Relaxed structures: I-42d CuInS2(110) on F-43m SiGe(110)

1 cell of CuInS2(110) on 2 of SiGe(110), with [1-11] along [1-1-2]; the film is strained by +0.6% and −0.4% in the plane and +0.0% along its normal. The learned potential PET-MAD placed the film on the substrate, for up to three pairs of terminations. DFT then relaxed up to 6 Å on each side of the interface, with the rest of the substrate held and the rest of the film rigid, and the same atoms of each slab alone.

The interface (12 Cu, 24 Ge, 4 H, 12 In, 24 S and 24 Si atoms), relaxed in r2SCAN+rVV10:
100
Lattice="3.9106 5.5305 0 -3.9106 5.5305 0 0 0 60.48" pbc="T T F"
H -1.949 3.64 7.121
H 1.962 3.64 7.121
H 0.014 0.519 7.151
H 0.014 6.05 7.151
Si 0.007 1.399 8.358
Si 0.007 6.929 8.358
Ge -1.948 8.278 8.374
Ge 1.963 8.278 8.374
Si -1.95 4.153 10.293
Si 1.961 4.153 10.293
Ge -3.903 5.533 10.294
Ge 0.007 5.533 10.294
Si 0.003 1.384 12.246
Ge -1.952 2.767 12.248
Si 0.003 6.914 12.246
Ge -1.952 8.297 12.248
Ge 0 0 14.202
Si -1.955 4.148 14.202
Si 1.955 4.148 14.202
Ge 0 5.53 14.202
Si 0 1.383 16.157
Ge -1.955 2.765 16.157
Ge 1.955 2.765 16.157
Si 0 6.913 16.157
Ge 0 0 18.113
Si -1.955 4.148 18.113
Si 1.955 4.148 18.113
Ge 0 5.53 18.113
Si 0 1.383 20.068
Ge -1.955 2.765 20.068
Ge 1.955 2.765 20.068
Si 0 6.913 20.068
Ge 0 0 22.023
Si -1.955 4.148 22.023
Si 1.955 4.148 22.023
Ge 0 5.53 22.023
Si 0 1.383 23.979
Ge -1.955 2.765 23.979
Ge 1.955 2.765 23.979
Si 0 6.913 23.979
Si 1.947 4.146 25.948
Ge -0.004 5.538 25.933
Ge -0.003 11.049 25.905
Si -1.953 4.144 25.954
Si -0.011 1.397 27.821
Si 0.001 6.875 27.912
Ge -1.947 8.272 27.91
Ge 1.936 8.291 27.933
Ge -0.004 11.028 29.711
Si 1.874 4.256 29.784
Si -1.896 4.237 29.85
Ge -0.011 5.71 29.996
In -0.099 1.623 31.681
S 2.049 3.091 31.715
Cu 0.058 7.271 31.744
S -2.069 3.213 31.823
S -0.193 5.998 33.648
Cu -2.038 4.599 33.665
In 1.882 4.654 33.74
S 0.048 0.463 33.889
S -1.925 3.239 35.542
Cu -0.094 1.865 35.697
In -0.076 7.389 35.694
S 1.758 3.228 35.772
S -0.192 0.454 37.512
In -2.034 4.611 37.62
Cu 1.877 4.605 37.622
S 0.035 5.983 37.731
S 1.991 3.217 39.456
In -0.078 1.846 39.566
Cu -0.078 7.369 39.565
S -2.147 3.22 39.675
S -0.192 5.984 41.4
Cu -2.034 4.605 41.511
In 1.877 4.611 41.509
S 0.035 0.452 41.62
S -1.919 3.217 43.344
Cu -0.078 1.838 43.453
In -0.078 7.377 43.454
S 1.764 3.22 43.564
S -0.192 0.454 45.288
In -2.034 4.611 45.397
Cu 1.877 4.605 45.399
S 0.035 5.983 45.508
S 1.991 3.217 47.232
In -0.078 1.846 47.342
Cu -0.078 7.369 47.341
S -2.147 3.22 47.452
S -0.18 5.994 49.169
Cu -2.022 4.621 49.294
In 1.86 4.589 49.294
S 0.018 0.44 49.399
S -1.843 3.175 51.088
In -0.015 7.41 51.227
S 1.743 3.14 51.309
Cu -0.074 1.619 51.389
In -2.176 5.046 52.641
Cu 1.897 4.968 52.583
S -0.004 6.002 53.249
S -0.272 0.538 53.376

The strained slab of I-42d CuInS2(110) alone (12 Cu, 12 In and 24 S atoms), relaxed in r2SCAN+rVV10:
48
Lattice="3.9106 5.5305 0 -3.9106 5.5305 0 0 0 35.84" pbc="T T F"
S -2.249 3.291 7.026
S 1.949 3.232 7.142
In -0.226 2.276 7.733
Cu -0.077 7.717 7.798
Cu -2.02 4.403 8.991
S -0.212 5.906 9.093
In 1.932 4.636 9.172
S 0.11 0.407 9.299
S -1.938 3.199 10.993
Cu -0.075 1.832 11.106
In -0.103 7.356 11.115
S 1.759 3.223 11.23
S -0.202 0.443 12.95
In -2.045 4.601 13.059
Cu 1.866 4.594 13.061
S 0.024 5.972 13.17
S 1.981 3.206 14.894
In -0.089 1.836 15.004
Cu -0.089 7.358 15.003
S -2.158 3.209 15.114
S -0.202 5.974 16.838
Cu -2.045 4.594 16.949
In 1.866 4.601 16.947
S 0.024 0.442 17.058
S -1.93 3.206 18.783
Cu -0.089 1.827 18.891
In -0.089 7.366 18.892
S 1.753 3.209 19.002
S -0.202 0.443 20.727
In -2.045 4.601 20.835
Cu 1.866 4.594 20.837
S 0.024 5.972 20.946
S 1.981 3.206 22.671
In -0.089 1.836 22.781
Cu -0.089 7.358 22.78
S -2.158 3.209 22.89
S -0.191 5.984 24.608
Cu -2.033 4.611 24.732
In 1.849 4.578 24.732
S 0.007 0.429 24.837
S -1.853 3.164 26.526
S 1.732 3.13 26.747
In -0.026 7.399 26.665
Cu -0.084 1.608 26.827
Cu 1.886 4.957 28.021
In -2.187 5.036 28.079
S -0.015 5.991 28.688
S -0.283 0.527 28.815
